Relaxed surfaces of ScLiNi2O4 (Cmmm)

Miller indices refer to the conventional cell with roughly a = 8.5 Å, b = 6.0 Å, c = 3.0 Å. A slab's termination, or an adsorbate's site, needn't be the most stable one. Unless it was free, the lattice is the bulk crystal's, which may come from another functional.

A (021) slab with H added as an adsorbate (1 H, 4 Li, 8 Ni, 16 O and 4 Sc atoms), relaxed in RPBE with the first 16 atoms held:
33
Lattice="6.0612 0 0 0.079 6.0607 0 0 0 21.4541" pbc="T T F"
O 6.061 5.984 6.115
Li 1.382 1.365 6.291
Ni 4.569 1.445 6.329
O 6.053 2.997 6.321
O 3.093 3.053 6.258
Ni 1.504 4.551 6.329
Sc 4.613 4.553 6.29
O 3.075 6.013 6.321
Sc 2.982 2.944 8.344
O 4.518 4.46 8.336
O 4.507 1.441 8.422
Ni 6.034 2.966 8.396
O 1.5 4.488 8.422
Ni 3.044 5.995 8.395
Li 6.088 6.01 8.44
O 1.487 1.468 8.464
Li 4.536 4.476 10.324
O 2.965 2.926 10.532
O 6.003 2.956 10.507
O 3.034 5.964 10.509
Sc 1.467 1.449 10.563
Ni 4.477 1.438 10.608
Ni 1.496 4.458 10.609
O 6.058 5.979 10.688
Li 2.971 2.931 12.62
O 1.376 1.361 12.731
O 4.464 1.384 12.727
O 1.447 4.448 12.727
Sc 6.057 5.977 12.7
Ni 6.029 2.894 12.798
Ni 2.97 5.993 12.798
O 4.524 4.455 13.298
H 4.36 4.296 14.242

A (021) slab with H added as an adsorbate (1 H, 4 Li, 8 Ni, 16 O and 4 Sc atoms, net moment 1 μB), relaxed in RPBE with the first 16 atoms held:
33
Lattice="6.0612 0 0 0.079 6.0607 0 0 0 21.4541" pbc="T T F"
O 6.061 5.984 6.115
Li 1.382 1.365 6.291
Ni 4.569 1.445 6.329
O 6.053 2.997 6.321
O 3.093 3.053 6.258
Ni 1.504 4.551 6.329
Sc 4.613 4.553 6.29
O 3.075 6.013 6.321
Sc 2.982 2.944 8.344
O 4.518 4.46 8.336
O 4.507 1.441 8.422
Ni 6.034 2.966 8.396
O 1.5 4.488 8.422
Ni 3.044 5.995 8.395
Li 6.088 6.01 8.44
O 1.487 1.468 8.464
O 2.962 2.926 10.487
Li 4.509 4.424 10.537
O 3.024 5.973 10.54
Ni 4.479 1.429 10.554
Sc 1.451 1.47 10.596
O 6.005 2.947 10.565
Ni 1.485 4.462 10.558
O 6.078 5.997 10.618
O 4.461 1.394 12.618
O 1.462 4.441 12.619
Ni 3.023 5.909 12.624
O 1.365 1.338 12.692
Ni 5.968 2.942 12.737
Li 3.086 3.019 12.656
Sc 5.979 5.901 12.661
O 4.53 4.472 12.769
H 5.975 2.927 14.176

A (021) slab (4 Li, 8 Ni, 16 O and 4 Sc atoms), relaxed in RPBE with the first 16 atoms held:
32
Lattice="6.0612 0 0 0.079 6.0607 0 0 0 21.4541" pbc="T T F"
O 6.061 5.984 6.115
Li 1.382 1.365 6.291
Ni 4.569 1.445 6.329
O 6.053 2.997 6.321
O 3.093 3.053 6.258
Ni 1.504 4.551 6.329
Sc 4.613 4.553 6.29
O 3.075 6.013 6.321
Sc 2.982 2.944 8.344
O 4.518 4.46 8.336
O 4.507 1.441 8.422
Ni 6.034 2.966 8.396
O 1.5 4.488 8.422
Ni 3.044 5.995 8.395
Li 6.088 6.01 8.44
O 1.487 1.468 8.464
O 2.966 2.928 10.489
O 6.008 2.954 10.532
Li 4.505 4.447 10.505
O 3.032 5.969 10.532
Ni 4.481 1.429 10.559
Sc 1.471 1.453 10.61
Ni 1.487 4.462 10.559
O 6.075 5.997 10.617
O 4.461 1.399 12.634
Ni 5.946 2.951 12.625
O 1.457 4.443 12.634
Ni 3.027 5.907 12.625
O 1.358 1.342 12.697
Li 3.074 3.034 12.664
Sc 5.979 5.902 12.663
O 4.533 4.474 12.838
